Relaxed surfaces of Ta5Co (C2/m)

Miller indices refer to the conventional cell with roughly a = 10.2 Å, b = 3.3 Å, c = 6.4 Å, beta = 108.5°. A slab's termination, or an adsorbate's site, needn't be the most stable one. Unless it was free, the lattice is the bulk crystal's, which may come from another functional.

A (310) slab (12 Co and 60 Ta atoms), relaxed in r2SCAN:
72
Lattice="6.3274 0 0 3.0932 13.8534 0 0 0 26.5466" pbc="T T F"
Ta 6.313 4.642 7.539
Ta 1.588 6.882 7.506
Ta 4.687 6.922 7.546
Ta 4.696 11.569 7.539
Ta 6.299 13.809 7.506
Ta 9.398 13.848 7.546
Ta 1.657 2.362 7.597
Ta 4.694 2.363 7.583
Ta 3.077 9.29 7.583
Ta 6.368 9.289 7.597
Co 3.165 4.63 7.812
Co 7.875 11.557 7.812
Ta 1.633 0.052 9.821
Co 3.159 2.331 9.795
Ta 6.325 2.33 9.806
Ta 1.592 4.598 9.759
Ta 4.698 4.603 9.788
Ta 6.343 6.979 9.821
Ta 4.707 9.256 9.806
Co 7.869 9.258 9.795
Ta 3.08 11.529 9.788
Ta 6.303 11.525 9.759
Ta 4.703 0.091 9.858
Ta 3.086 7.018 9.858
Ta 0 0.001 12.118
Co 3.161 -0.001 12.116
Ta 1.618 2.253 12.07
Ta 4.692 2.289 12.103
Ta 4.71 6.928 12.118
Co 7.871 6.926 12.116
Ta 3.075 9.216 12.103
Ta 6.328 9.18 12.07
Ta 3.092 4.678 12.165
Ta 6.36 4.651 12.156
Ta 4.743 11.577 12.156
Ta 7.802 11.604 12.165
Ta 6.346 2.317 14.444
Co 1.549 4.607 14.43
Ta 4.71 4.605 14.429
Ta 3.061 6.882 14.39
Ta 6.329 6.855 14.381
Ta 4.729 9.244 14.444
Ta 3.093 11.532 14.429
Co 6.259 11.534 14.43
Ta 4.712 13.781 14.381
Ta 7.771 13.809 14.39
Ta 3.092 2.352 14.477
Ta 7.803 9.279 14.477
Ta 4.713 2.276 16.74
Ta 6.335 4.515 16.689
Ta 3.078 4.554 16.725
Ta 3.096 9.203 16.74
Ta 4.717 11.441 16.689
Ta 7.788 11.481 16.725
Ta 0.013 0.003 16.759
Ta 3.118 0.007 16.787
Co 1.551 2.275 16.752
Ta 4.723 6.93 16.759
Ta 7.828 6.934 16.787
Co 6.262 9.202 16.752
Co 6.256 6.903 18.735
Co 4.639 13.829 18.735
Ta 3.053 2.244 18.95
Ta 7.763 9.171 18.95
Ta 6.344 2.243 18.964
Ta 4.733 4.611 19.001
Ta 1.505 4.65 19.04
Ta 3.108 6.891 19.007
Ta 4.727 9.169 18.964
Ta 3.116 11.538 19.001
Ta 6.215 11.577 19.04
Ta 7.818 13.817 19.007

A (11-2) slab (12 Co and 60 Ta atoms), relaxed in r2SCAN:
72
Lattice="5.4004 0 0 2.3594 16.4747 0 0 0 26.3359" pbc="T T F"
Ta 0.906 1.9 7.44
Ta 4.786 10.137 7.44
Ta 3.368 3.278 7.54
Ta 5.892 4.648 7.55
Ta 1.848 11.516 7.54
Ta 4.372 12.886 7.55
Ta 3.893 0.433 7.584
Ta 5.16 7.415 7.586
Ta 2.373 8.671 7.584
Ta 3.64 15.652 7.586
Co 2.89 6.048 7.736
Co 6.77 14.285 7.736
Ta 1.88 3.954 9.745
Ta 4.333 5.396 9.715
Ta 1.464 6.736 9.708
Ta 5.76 12.191 9.745
Ta 2.812 13.634 9.715
Ta 5.344 14.974 9.708
Ta 2.307 1.231 9.765
Ta 4.862 2.541 9.767
Co 3.848 8.106 9.759
Ta 6.187 9.468 9.765
Ta 3.341 10.778 9.767
Co 7.728 16.344 9.759
Ta 3.966 0.608 12.007
Co 0.935 1.972 12.018
Ta 2.891 6.11 12.033
Ta 5.309 7.517 12.009
Ta 2.445 8.846 12.007
Co 4.815 10.209 12.018
Ta 6.771 14.347 12.033
Ta 3.788 15.754 12.009
Ta 3.3 3.358 12.067
Ta 5.868 4.673 12.073
Ta 1.78 11.595 12.067
Ta 4.347 12.911 12.073
Ta 2.42 1.429 14.263
Ta 4.987 2.745 14.269
Co 1.952 4.13 14.318
Ta 4.322 5.494 14.329
Ta 1.458 6.823 14.327
Ta 3.876 8.23 14.303
Ta 6.3 9.667 14.263
Ta 3.467 10.982 14.269
Co 5.832 12.368 14.318
Ta 2.801 13.731 14.329
Ta 5.338 15.06 14.327
Ta 7.756 16.467 14.303
Ta 3.955 0.706 16.621
Ta 1.007 2.149 16.591
Ta 3.426 3.562 16.569
Ta 5.98 4.872 16.571
Co 2.919 6.234 16.577
Ta 5.303 7.604 16.628
Ta 2.434 8.943 16.621
Ta 4.887 10.386 16.591
Ta 1.905 11.799 16.569
Ta 4.46 13.109 16.571
Co 6.799 14.471 16.577
Ta 3.783 15.841 16.628
Co 5.397 0.055 18.6
Co 3.877 8.292 18.6
Ta 1.607 6.925 18.75
Ta 5.487 15.163 18.75
Ta 2.395 1.454 18.786
Ta 4.919 2.824 18.796
Ta 4.394 5.669 18.752
Ta 6.275 9.692 18.786
Ta 3.399 11.062 18.796
Ta 2.874 13.906 18.752
Ta 1.981 4.203 18.896
Ta 5.861 12.44 18.896

A (20-1) slab (12 Co and 60 Ta atoms), relaxed in r2SCAN with the first 24 atoms held:
72
Lattice="6.9813 0 0 -3.0721 12.7303 0 0 0 26.3798" pbc="T T F"
Ta 2.339 0.563 12.018
Co -0.19 1.652 12.013
Ta 4.269 2.712 12.005
Ta 1.563 3.746 12.02
Co -0.959 4.806 12.012
Ta 3.493 5.895 12.006
Ta 0.803 6.928 12.018
Co -1.726 8.017 12.013
Ta 2.733 9.077 12.005
Ta 0.027 10.111 12.02
Co -2.496 11.171 12.012
Ta 1.957 12.26 12.006
Ta 0.235 0.055 14.211
Ta -0.531 3.24 14.205
Ta -1.301 6.42 14.211
Ta -2.067 9.605 14.205
Ta 4.657 1.121 14.291
Ta 3.887 4.306 14.289
Ta 3.121 7.486 14.291
Ta 2.351 10.671 14.289
Ta 2.093 2.188 14.375
Ta 1.328 5.373 14.369
Ta 0.557 8.553 14.375
Ta -0.208 11.738 14.369
Ta 2.363 0.567 7.502
Ta -0.325 1.602 7.508
Ta 1.605 3.754 7.506
Ta -1.101 4.781 7.513
Ta 0.827 6.932 7.502
Ta -1.861 7.967 7.508
Ta 0.069 10.119 7.506
Ta -2.637 11.146 7.513
Co 4.169 2.672 7.708
Co 3.394 5.88 7.705
Co 2.633 9.037 7.708
Co 1.858 12.246 7.705
Ta 3.775 4.277 9.65
Ta 2.239 10.642 9.65
Ta 4.542 1.091 9.659
Ta 1.943 2.149 9.716
Ta 1.174 5.334 9.716
Ta 3.006 7.456 9.659
Ta 0.407 8.514 9.716
Ta -0.362 11.7 9.716
Ta 0.186 0.045 9.79
Ta -0.586 3.225 9.798
Ta -1.35 6.41 9.79
Ta -2.122 9.59 9.798
Co 2.5 0.574 16.549
Co 1.716 3.809 16.547
Co 0.964 6.939 16.549
Co 0.18 10.174 16.547
Ta 0.002 1.681 16.575
Ta 4.254 2.708 16.584
Ta -0.777 4.864 16.577
Ta 3.496 5.895 16.586
Ta -1.534 8.047 16.575
Ta 2.718 9.073 16.584
Ta -2.313 11.229 16.577
Ta 1.96 12.26 16.586
Ta 2.12 2.192 18.641
Ta 0.584 8.558 18.641
Ta 1.352 5.376 18.67
Ta -0.184 11.741 18.67
Ta 0.295 0.067 18.842
Ta 4.717 1.134 18.84
Ta -0.473 3.252 18.837
Ta 3.945 4.317 18.84
Ta -1.241 6.432 18.842
Ta 3.181 7.5 18.84
Ta -2.009 9.617 18.837
Ta 2.409 10.682 18.84

A (310) slab (12 Co and 60 Ta atoms), relaxed in r2SCAN:
72
Lattice="6.3274 0 0 3.0932 13.8534 0 0 0 26.5513" pbc="T T F"
Ta 6.31 2.339 7.539
Ta 1.588 4.576 7.509
Ta 4.693 9.266 7.539
Ta 6.298 11.503 7.509
Ta 1.657 0.059 7.597
Ta 4.693 0.058 7.588
Ta 4.692 4.622 7.554
Ta 3.076 6.984 7.588
Ta 6.367 6.985 7.597
Ta 3.075 11.548 7.554
Co 3.163 2.329 7.812
Co 7.873 9.255 7.812
Co 3.156 0.02 9.802
Ta 6.325 0.024 9.805
Ta 1.589 2.289 9.769
Ta 4.7 2.297 9.793
Ta 6.351 4.675 9.831
Co 7.867 6.947 9.802
Ta 4.708 6.95 9.805
Ta 3.083 9.223 9.793
Ta 6.3 9.216 9.769
Ta 4.734 11.601 9.831
Ta 3.077 4.712 9.862
Ta 7.787 11.639 9.862
Co 1.544 4.62 12.114
Ta 4.709 4.612 12.122
Ta 3.068 6.899 12.099
Ta 6.335 6.865 12.069
Ta 3.092 11.538 12.122
Co 6.255 11.547 12.114
Ta 4.718 13.792 12.069
Ta 7.778 13.826 12.099
Ta 6.351 2.333 12.154
Ta 3.098 2.36 12.165
Ta 4.734 9.259 12.154
Ta 7.809 9.286 12.165
Co 1.549 2.27 14.437
Ta 4.712 2.279 14.43
Ta 6.322 4.531 14.386
Ta 3.07 4.558 14.397
Ta 3.095 9.206 14.43
Co 6.259 9.197 14.437
Ta 4.705 11.458 14.386
Ta 7.78 11.485 14.397
Ta 3.086 0.025 14.482
Ta 4.736 6.919 14.452
Ta 7.796 6.952 14.482
Ta 3.119 13.845 14.452
Ta 3.07 2.216 16.721
Ta 6.344 2.178 16.689
Ta 3.096 6.867 16.746
Co 6.265 6.871 16.75
Ta 4.727 9.105 16.689
Ta 7.78 9.143 16.721
Co 4.648 13.798 16.75
Ta 7.806 13.794 16.746
Ta 1.504 4.601 16.783
Ta 4.721 4.594 16.759
Ta 3.104 11.521 16.759
Ta 6.214 11.528 16.783
Co 6.258 4.562 18.739
Co 4.641 11.489 18.739
Ta 1.505 2.315 19.042
Ta 4.729 2.269 18.998
Ta 3.111 4.552 19.012
Ta 4.728 6.833 18.964
Ta 7.764 6.832 18.954
Ta 3.112 9.196 18.998
Ta 6.216 9.241 19.042
Ta 7.821 11.479 19.012
Ta 3.111 13.76 18.964
Ta 6.147 13.759 18.954

A (11-2) slab (12 Co and 60 Ta atoms), relaxed in r2SCAN:
72
Lattice="5.4004 0 0 2.3594 16.4747 0 0 0 26.3479" pbc="T T F"
Ta 1.888 4.035 7.449
Ta 5.768 12.272 7.449
Ta 2.27 1.314 7.596
Ta 4.88 2.573 7.593
Ta 4.363 5.417 7.552
Ta 1.494 6.79 7.554
Ta 6.15 9.552 7.596
Ta 3.359 10.81 7.593
Ta 2.842 13.654 7.552
Ta 5.374 15.027 7.554
Co 3.893 8.178 7.76
Co 2.372 16.415 7.76
Ta 3.982 0.635 9.715
Ta 5.331 7.531 9.724
Ta 2.462 8.873 9.715
Ta 3.81 15.769 9.724
Co 0.959 2.012 9.768
Ta 3.295 3.365 9.774
Ta 5.861 4.674 9.784
Ta 2.876 6.091 9.755
Co 4.839 10.25 9.768
Ta 1.775 11.603 9.774
Ta 4.341 12.911 9.784
Ta 6.756 14.329 9.755
Ta 0 0.006 12.039
Ta 2.42 1.422 12.006
Ta 4.965 2.747 12.009
Co 1.929 4.101 12.025
Ta 3.88 8.243 12.039
Ta 6.3 9.659 12.006
Ta 3.444 10.984 12.009
Co 5.809 12.338 12.025
Ta 4.302 5.498 12.069
Ta 1.457 6.815 12.073
Ta 2.781 13.735 12.069
Ta 5.337 15.053 12.073
Ta 3.974 0.713 14.342
Ta 0.992 2.129 14.309
Ta 3.415 3.557 14.275
Ta 5.971 4.875 14.279
Co 2.944 6.271 14.323
Ta 5.308 7.626 14.339
Ta 2.453 8.95 14.342
Ta 4.872 10.366 14.309
Ta 1.895 11.794 14.275
Ta 4.451 13.112 14.279
Co 6.823 14.508 14.323
Ta 3.787 15.863 14.339
Co 0.034 0.123 16.58
Ta 2.411 1.499 16.633
Ta 4.942 2.841 16.624
Ta 1.996 4.281 16.593
Ta 4.412 5.698 16.564
Ta 1.578 7.007 16.574
Co 3.914 8.36 16.58
Ta 6.291 9.737 16.633
Ta 3.422 11.078 16.624
Ta 5.876 12.518 16.593
Ta 2.891 13.936 16.564
Ta 5.457 15.244 16.574
Co 0.98 2.195 18.588
Co 4.86 10.432 18.588
Ta 4.123 0.82 18.752
Ta 3.378 3.583 18.794
Ta 5.91 4.955 18.796
Ta 5.393 7.8 18.754
Ta 2.603 9.058 18.752
Ta 1.858 11.82 18.794
Ta 4.39 13.192 18.796
Ta 3.873 16.037 18.754
Ta 2.984 6.337 18.899
Ta 6.864 14.575 18.899

A (71-2) slab (16 Co and 80 Ta atoms), relaxed in r2SCAN:
96
Lattice="12.1813 0 0 -1.0465 12.5171 0 0 0 24.352" pbc="T T F"
Ta 1.246 4.943 7.537
Ta 6.814 11.202 7.537
Ta 11.736 2.874 7.632
Ta 5.122 9.132 7.632
Ta 4.66 1.786 7.676
Ta 6.647 3.849 7.706
Ta 10.227 8.044 7.676
Ta 0.033 10.107 7.706
Ta 9.707 0.842 7.859
Co 8.463 6.037 7.892
Ta 3.093 7.101 7.859
Co 1.849 12.296 7.892
Ta 0.017 0.036 8.777
Ta 1.931 2.064 8.78
Ta 3.729 4.239 8.826
Ta 10.672 5.203 8.802
Ta 5.585 6.295 8.777
Ta 7.498 8.323 8.78
Ta 9.296 10.498 8.826
Ta 4.058 11.462 8.802
Ta 7.078 1.07 8.872
Co 8.878 3.162 8.94
Ta 0.464 7.329 8.872
Co 2.264 9.421 8.94
Ta 7.852 5.353 10.118
Ta 1.238 11.612 10.118
Co 9.326 0.148 10.238
Ta 11.118 2.24 10.158
Ta 5.984 3.308 10.191
Ta 0.913 4.353 10.166
Co 2.713 6.407 10.238
Ta 4.504 8.498 10.158
Ta -0.629 9.566 10.191
Ta 6.48 10.612 10.166
Ta 4.148 1.242 10.3
Ta 9.716 7.501 10.3
Ta 6.457 0.331 11.542
Ta 1.334 1.387 11.522
Ta 8.314 2.392 11.453
Co 3.141 3.507 11.475
Ta 4.935 5.542 11.482
Ta -0.157 6.589 11.542
Ta 6.901 7.645 11.522
Ta 1.7 8.65 11.453
Co 8.708 9.765 11.475
Ta 10.502 11.8 11.482
Ta 10.149 4.56 11.561
Ta 3.535 10.819 11.561
Ta 5.389 2.588 12.83
Ta 0.265 3.644 12.81
Ta 2.141 5.673 12.791
Ta 10.956 8.847 12.83
Ta 5.833 9.902 12.81
Ta 7.708 11.932 12.791
Co 3.582 0.468 12.877
Ta 10.589 1.583 12.899
Ta 7.355 4.692 12.87
Co 9.149 6.726 12.877
Ta 3.975 7.842 12.899
Ta 0.741 10.95 12.87
Ta 2.574 2.732 14.052
Co 9.577 3.827 14.114
Ta 8.141 8.991 14.052
Co 2.963 10.085 14.114
Ta 0.738 0.667 14.161
Ta 7.785 1.735 14.194
Ta 4.437 4.88 14.234
Ta 11.377 5.88 14.186
Ta 6.305 6.926 14.161
Ta 1.171 7.994 14.194
Ta 10.005 11.139 14.234
Ta 4.763 12.139 14.186
Co 10.025 0.813 15.412
Co 3.411 7.071 15.412
Ta 11.825 2.905 15.48
Ta 1.617 5.03 15.55
Ta 8.561 5.994 15.526
Ta 5.211 9.163 15.48
Ta 7.185 11.289 15.55
Ta 1.947 12.253 15.526
Ta 4.791 1.911 15.572
Ta 6.705 3.939 15.575
Ta 10.359 8.169 15.572
Ta 0.091 10.197 15.575
Ta 9.196 3.132 16.493
Co 3.827 4.196 16.46
Ta 2.582 9.391 16.493
Co 9.394 10.455 16.46
Ta 0.075 0.126 16.646
Ta 5.642 6.385 16.646
Ta 7.168 1.101 16.72
Ta 2.062 2.189 16.676
Ta 0.554 7.36 16.72
Ta 7.63 8.448 16.676
Ta 11.043 5.29 16.815
Ta 4.43 11.549 16.815

A (001) slab (8 Co and 40 Ta atoms), relaxed in r2SCAN with the first 16 atoms held:
48
Lattice="5.4004 0 0 -1.4294 12.4792 0 0 0 25.9369" pbc="T T F"
Ta 3.968 2.175 11.517
Ta -0.442 5.293 11.51
Ta 0.553 8.415 11.517
Ta 1.543 11.533 11.51
Ta 1.419 1.266 12.48
Ta 2.415 4.387 12.474
Ta 3.404 7.506 12.48
Ta -1 10.626 12.474
Co 4.455 0.315 13.457
Co 0.044 3.408 13.463
Co 1.04 6.555 13.457
Co 2.029 9.647 13.463
Ta 3.08 2.457 14.44
Ta 4.069 5.576 14.446
Ta -0.335 8.696 14.44
Ta 0.654 11.815 14.446
Co 2.035 2.802 7.709
Co 3.017 5.902 7.704
Co 4.02 9.041 7.709
Co -0.398 12.141 7.704
Ta 5.09 1.819 8.415
Ta 0.675 4.943 8.423
Ta 1.675 8.058 8.415
Ta 2.661 11.182 8.423
Ta 2.487 0.926 9.358
Ta 3.483 4.052 9.363
Ta 4.473 7.165 9.358
Ta 0.068 10.292 9.363
Ta 0.008 -0.001 10.446
Ta 1.005 3.118 10.446
Ta 1.993 6.239 10.446
Ta 2.99 9.357 10.446
Ta 0.517 1.552 15.419
Ta 1.512 4.673 15.425
Ta 2.502 7.792 15.419
Ta 3.498 10.913 15.425
Ta 3.496 0.604 16.508
Ta 4.489 3.725 16.508
Ta 0.081 6.844 16.508
Ta 1.074 9.965 16.508
Ta 1.994 2.798 17.532
Ta 2.989 5.92 17.533
Ta 3.98 9.038 17.532
Ta -0.426 12.16 17.533
Ta 4.928 1.866 18.367
Ta 0.521 4.985 18.366
Ta 1.513 8.106 18.367
Ta 2.506 11.224 18.366

A (71-2) slab (16 Co and 80 Ta atoms), relaxed in r2SCAN:
96
Lattice="12.1813 0 0 -1.0465 12.5171 0 0 0 24.3427" pbc="T T F"
Ta 1.693 1.982 7.542
Ta 7.26 8.241 7.542
Ta 5.555 6.18 7.62
Ta 11.122 12.439 7.62
Ta 7.078 0.887 7.694
Ta 10.672 5.093 7.665
Ta 0.464 7.145 7.694
Ta 4.058 11.351 7.665
Co 8.902 3.089 7.873
Ta 3.533 4.185 7.882
Co 2.288 9.347 7.873
Ta 9.1 10.444 7.882
Ta 4.177 1.27 8.813
Ta 11.121 2.254 8.791
Ta 6.019 3.333 8.781
Ta 7.942 5.358 8.77
Ta 9.745 7.529 8.813
Ta 4.507 8.512 8.791
Ta -0.595 9.592 8.781
Ta 1.328 11.617 8.77
Co 9.327 0.237 8.922
Ta 0.918 4.377 8.871
Co 2.713 6.496 8.922
Ta 6.486 10.636 8.871
Ta 8.286 2.392 10.115
Ta 1.672 8.651 10.115
Ta 6.425 0.352 10.185
Ta 1.346 1.386 10.164
Co 3.156 3.404 10.245
Ta 4.936 5.537 10.16
Ta -0.189 6.61 10.185
Ta 6.913 7.645 10.164
Co 8.723 9.663 10.245
Ta 10.503 11.795 10.16
Ta 10.152 4.542 10.306
Ta 3.538 10.801 10.306
Ta 2.153 5.683 11.424
Ta 7.72 11.942 11.424
Co 3.585 0.539 11.483
Ta 10.591 1.602 11.546
Ta 5.38 2.584 11.488
Ta 0.288 3.626 11.534
Ta 7.353 4.69 11.521
Co 9.152 6.797 11.483
Ta 3.978 7.861 11.546
Ta 10.947 8.842 11.488
Ta 5.856 9.885 11.534
Ta 0.739 10.949 11.521
Ta 0.701 0.687 12.808
Ta 2.579 2.711 12.797
Ta 11.385 5.881 12.821
Ta 6.268 6.945 12.808
Ta 8.146 8.969 12.797
Ta 4.771 12.14 12.821
Ta 7.79 1.729 12.855
Co 9.585 3.774 12.86
Ta 4.403 4.888 12.919
Ta 1.176 7.988 12.855
Co 2.971 10.033 12.86
Ta 9.971 11.147 12.919
Ta 8.586 6.029 14.037
Ta 1.972 12.288 14.037
Co 10.014 0.909 14.098
Co 3.4 7.167 14.098
Ta 4.884 1.921 14.228
Ta 11.824 2.927 14.179
Ta 6.746 3.962 14.158
Ta 1.62 5.035 14.182
Ta 10.452 8.179 14.228
Ta 5.21 9.186 14.179
Ta 0.132 10.22 14.158
Ta 7.188 11.293 14.182
Co 3.843 4.076 15.42
Co 9.411 10.334 15.42
Ta 8.993 3.043 15.53
Ta 5.638 6.195 15.471
Ta 2.379 9.301 15.53
Ta -0.976 12.453 15.471
Ta 7.151 0.98 15.562
Ta 2.049 2.059 15.551
Ta 10.796 5.213 15.573
Ta 0.537 7.239 15.562
Ta 7.616 8.318 15.551
Ta 4.182 11.472 15.573
Ta 9.637 0.128 16.461
Co 4.268 1.224 16.469
Ta 3.023 6.387 16.461
Co 9.835 7.483 16.469
Ta 6.092 3.427 16.649
Ta -0.522 9.685 16.649
Ta 1.001 4.392 16.723
Ta 8.065 5.479 16.677
Ta 6.569 10.65 16.723
Ta 1.451 11.737 16.677
Ta 11.477 2.331 16.801
Ta 4.863 8.589 16.801

A (110) slab (4 Co and 20 Ta atoms, net moment 0.6 μB), relaxed in r2SCAN with the first 8 atoms held:
24
Lattice="5.4004 0 0 -1.8944 6.0371 0 0 0 26.2705" pbc="T T F"
Ta 3.513 2.656 11.614
Ta 2.508 5.744 11.602
Ta 1.859 0.576 12.6
Ta 0.97 3.526 12.612
Co 4.888 1.462 13.673
Ta 3.944 4.479 13.658
Ta 2.524 2.339 14.717
Ta 1.518 5.439 14.705
Ta 0.67 5.13 7.575
Co 1.374 2.041 7.798
Ta 0.028 0.01 8.498
Ta -0.867 2.986 8.455
Ta 2.885 0.884 9.492
Ta 1.957 3.82 9.512
Co 0.453 1.762 10.532
Ta -0.46 4.78 10.509
Ta 0.865 0.279 15.714
Ta -0.029 3.214 15.751
Co 3.878 1.14 16.742
Ta 2.935 4.176 16.782
Ta 1.494 2.029 17.89
Ta 0.457 5.12 17.864
Ta 4.315 2.816 18.633
Ta 3.278 6.017 18.665

A (512) slab (16 Co and 80 Ta atoms), relaxed in r2SCAN:
96
Lattice="9.469 0 0 1.1163 16.1829 0 0 0 24.2416" pbc="T T F"
Ta 5.918 0.885 7.58
Ta 1.465 3.593 7.554
Ta 8.867 7.502 7.575
Ta 1.742 8.976 7.58
Ta 6.758 11.684 7.554
Ta 4.69 15.593 7.575
Ta 6.214 6.323 7.68
Ta 2.038 14.414 7.68
Co 3.754 4.845 7.846
Co 9.047 12.936 7.846
Ta 8.536 2.033 7.855
Ta 4.36 10.124 7.855
Ta 6.4 3.663 8.697
Ta 1.945 6.399 8.708
Ta 2.224 11.755 8.697
Ta 7.238 14.49 8.708
Ta 1.463 0.966 8.81
Ta 3.904 2.393 8.757
Ta 8.858 4.989 8.827
Ta 6.755 9.058 8.81
Ta 9.197 10.484 8.757
Ta 4.681 13.081 8.827
Co 4.33 7.658 8.903
Co 9.623 15.749 8.903
Ta 6.706 1.235 10.088
Ta 4.533 5.289 10.103
Ta 2.529 9.326 10.088
Ta 9.826 13.38 10.103
Co 9.085 2.631 10.209
Ta 1.966 3.937 10.185
Ta 7.018 6.608 10.152
Ta 9.512 7.95 10.191
Co 4.908 10.722 10.209
Ta 7.259 12.028 10.185
Ta 2.841 14.7 10.152
Ta 5.336 16.041 10.191
Ta 9.264 0.153 11.392
Ta 7.265 4.153 11.42
Ta 5.087 8.245 11.392
Ta 3.089 12.244 11.42
Ta 2.27 1.473 11.466
Ta 4.761 2.792 11.47
Co 9.646 5.483 11.468
Ta 2.55 6.846 11.49
Ta 7.562 9.564 11.466
Ta 10.054 10.883 11.47
Co 5.469 13.574 11.468
Ta 7.842 14.937 11.49
Co 4.95 0.393 12.774
Ta 7.33 1.723 12.822
Ta 0.366 3.084 12.771
Ta 2.857 4.403 12.775
Ta 5.332 5.723 12.849
Ta 7.87 7.121 12.751
Co 0.774 8.484 12.774
Ta 3.154 9.814 12.822
Ta 5.658 11.175 12.771
Ta 8.15 12.494 12.775
Ta 1.156 13.814 12.849
Ta 3.694 15.213 12.751
Co 5.511 3.245 14.033
Co 1.335 11.336 14.033
Ta 0.593 0.587 14.139
Ta 3.161 1.939 14.056
Ta 0.908 6.018 14.05
Ta 3.402 7.359 14.09
Ta 5.886 8.678 14.139
Ta 8.453 10.03 14.056
Ta 6.2 14.109 14.05
Ta 8.695 15.45 14.09
Ta 7.89 4.641 14.154
Ta 3.714 12.733 14.154
Co 6.089 6.309 15.339
Co 1.913 14.401 15.339
Ta 5.738 0.886 15.415
Ta 3.664 4.91 15.431
Ta 1.562 8.978 15.415
Ta 8.957 13.001 15.431
Ta 8.195 2.212 15.545
Ta 1.223 3.483 15.485
Ta 8.474 7.568 15.533
Ta 4.019 10.304 15.545
Ta 6.515 11.574 15.485
Ta 4.298 15.66 15.533
Co 1.372 1.031 16.395
Ta 6.06 3.843 16.387
Co 6.665 9.122 16.395
Ta 1.883 11.934 16.387
Ta 4.206 7.644 16.561
Ta 9.498 15.736 16.561
Ta 3.662 2.283 16.688
Ta 8.677 4.991 16.662
Ta 1.553 6.465 16.667
Ta 8.954 10.374 16.688
Ta 4.501 13.083 16.662
Ta 6.845 14.557 16.667

A (510) slab (16 Co and 80 Ta atoms), relaxed in r2SCAN:
96
Lattice="6.3274 0 0 -3.0941 19.0651 0 0 0 29.008" pbc="T T F"
Ta 1.556 6.216 7.72
Ta 4.705 6.147 7.843
Ta 3.048 3.934 8.236
Ta 0.043 3.953 8.225
Ta 4.698 1.745 8.686
Ta -0.031 11.31 8.745
Co 1.543 1.801 8.942
Co 3.181 11.041 8.867
Ta 1.576 9.14 9.115
Ta 4.711 9.085 9.167
Ta -0.028 18.605 9.193
Ta 3.202 18.612 9.152
Ta -1.628 16.315 9.749
Ta 1.629 16.319 9.758
Ta 0.049 6.745 9.914
Ta 3.061 6.747 9.911
Ta -0.013 14.042 10.202
Co 1.546 4.514 10.391
Ta 4.707 4.517 10.382
Co 3.165 14.228 10.471
Ta 1.617 11.87 10.743
Ta -1.662 11.855 10.788
Ta -0.026 2.303 10.85
Ta 3.081 2.298 10.878
Ta 0.019 9.601 11.409
Ta 1.631 19.062 11.429
Ta 3.086 9.532 11.483
Ta -1.632 19.043 11.471
Ta -0.011 16.842 11.915
Co 3.151 16.845 11.898
Co 1.544 7.365 12.071
Ta 4.713 7.361 12.063
Ta -1.631 14.638 12.432
Ta 1.595 14.654 12.406
Ta 3.067 5.132 12.587
Ta -0.001 5.15 12.558
Ta 0.03 12.363 13.104
Ta 1.471 2.816 13.188
Ta 4.74 2.839 13.17
Ta 3.087 12.333 13.159
Co -0.073 0.591 13.638
Ta 3.091 0.602 13.641
Ta -1.621 10.158 13.67
Co 1.538 10.16 13.676
Ta -1.641 17.425 14.136
Ta 1.615 17.451 14.104
Ta -0.005 7.986 14.217
Ta 3.08 7.955 14.248
Ta 3.096 15.12 14.784
Ta 0.012 15.151 14.753
Ta 1.477 5.655 14.896
Ta 4.733 5.681 14.865
Ta -1.615 12.947 15.331
Co 1.554 12.946 15.324
Co -0.068 3.45 15.363
Ta 3.095 3.439 15.36
Ta 1.446 1.202 15.831
Ta 4.715 1.224 15.813
Ta 0.005 10.773 15.842
Ta 3.061 10.743 15.896
Ta 0.025 17.973 16.414
Ta 3.093 17.955 16.443
Ta 1.497 8.451 16.595
Ta 4.722 8.467 16.569
Ta -1.621 15.744 16.938
Co 1.548 15.741 16.93
Co -0.059 6.261 17.102
Ta 3.103 6.263 17.086
Ta 4.724 4.063 17.529
Ta 0.005 13.574 17.518
Ta 1.461 4.043 17.571
Ta 3.072 13.504 17.592
Ta 3.106 1.743 18.123
Ta -0.116 1.738 18.151
Ta -1.574 11.251 18.212
Ta 1.474 11.235 18.257
Co -0.074 8.878 18.53
Ta -1.615 18.589 18.618
Co 1.547 18.591 18.609
Ta 3.104 9.064 18.799
Ta 0.031 16.359 19.09
Ta 3.042 16.361 19.087
Ta 1.463 6.787 19.243
Ta 4.72 6.79 19.252
Ta -0.11 4.493 19.848
Ta 3.12 4.501 19.808
Ta -1.62 14.02 19.834
Ta 1.515 13.966 19.886
Co 4.643 2.241 20.06
Co -0.09 12.064 20.133
Ta 1.489 2.295 20.315
Ta 3.123 11.795 20.256
Ta 3.139 0.106 20.765
Ta 6.142 0.087 20.775
Ta -1.613 16.958 21.158
Ta 1.537 16.889 21.281
